Relaxed structures: P4/nmm PbBrF(001) on Fm-3m PbS(100)

1 cell of PbBrF(001) on 1 of PbS(100), with [010] along [011]; the film is strained by +0.7% and +0.7% in the plane and −0.9% along its normal. The learned potential PET-MAD placed the film on the substrate, for up to three pairs of terminations. DFT then relaxed up to 6 Å on each side of the interface, with the rest of the substrate held and the rest of the film rigid, and the same atoms of each slab alone.

The interface (6 Br, 6 F, 14 Pb and 8 S atoms), relaxed in r2SCAN+rVV10:
34
Lattice="4.2033 0 0 0 4.2033 0 0 0 57.6" pbc="T T F"
S 0.006 0.008 6.713
Pb 2.106 2.104 6.666
S 2.107 2.099 9.444
Pb 0.003 4.201 9.488
S 0 0 12.597
Pb 2.102 2.102 12.597
Pb 0 0 15.569
S 2.102 2.102 15.569
S 0 0 18.541
Pb 2.102 2.102 18.541
Pb 0 0 21.513
S 2.102 2.102 21.513
S 0.002 0.004 24.552
Pb 2.102 2.105 24.582
Pb 0 0.003 27.369
S 2.105 2.107 27.443
Br 0.01 0.016 30.645
Pb 2.112 2.118 31.809
F 2.113 0.016 33.237
F 0.012 2.117 33.237
Pb 0.011 0.016 34.676
Br 2.113 2.117 35.845
Br 0.011 0.016 38.086
Pb 2.113 2.117 39.267
F 2.113 0.016 40.707
F 0.011 2.117 40.707
Pb 0.011 0.016 42.147
Br 2.113 2.117 43.329
Br 0.011 0.016 45.57
Pb 2.113 2.119 46.748
F 2.119 0.018 48.196
F 0.014 2.121 48.187
Pb 0.004 0.009 49.639
Br 2.118 2.124 50.893

The strained slab of P4/nmm PbBrF(001) alone (6 Br, 6 F and 6 Pb atoms), relaxed in r2SCAN+rVV10:
18
Lattice="4.2033 0 0 0 4.2033 0 0 0 33.6" pbc="T T F"
Br 0.022 0.023 6.652
Pb 2.109 2.111 7.896
F 2.119 0.019 9.324
F 0.019 2.117 9.325
Pb 0.014 0.017 10.758
Br 2.115 2.119 11.943
Br 0.013 0.017 14.184
Pb 2.115 2.119 15.366
F 2.115 0.017 16.806
F 0.013 2.119 16.806
Pb 0.013 0.017 18.246
Br 2.115 2.119 19.428
Br 0.013 0.017 21.669
Pb 2.115 2.12 22.846
F 2.121 0.02 24.295
F 0.016 2.123 24.285
Pb 0.005 0.011 25.738
Br 2.12 2.126 26.992
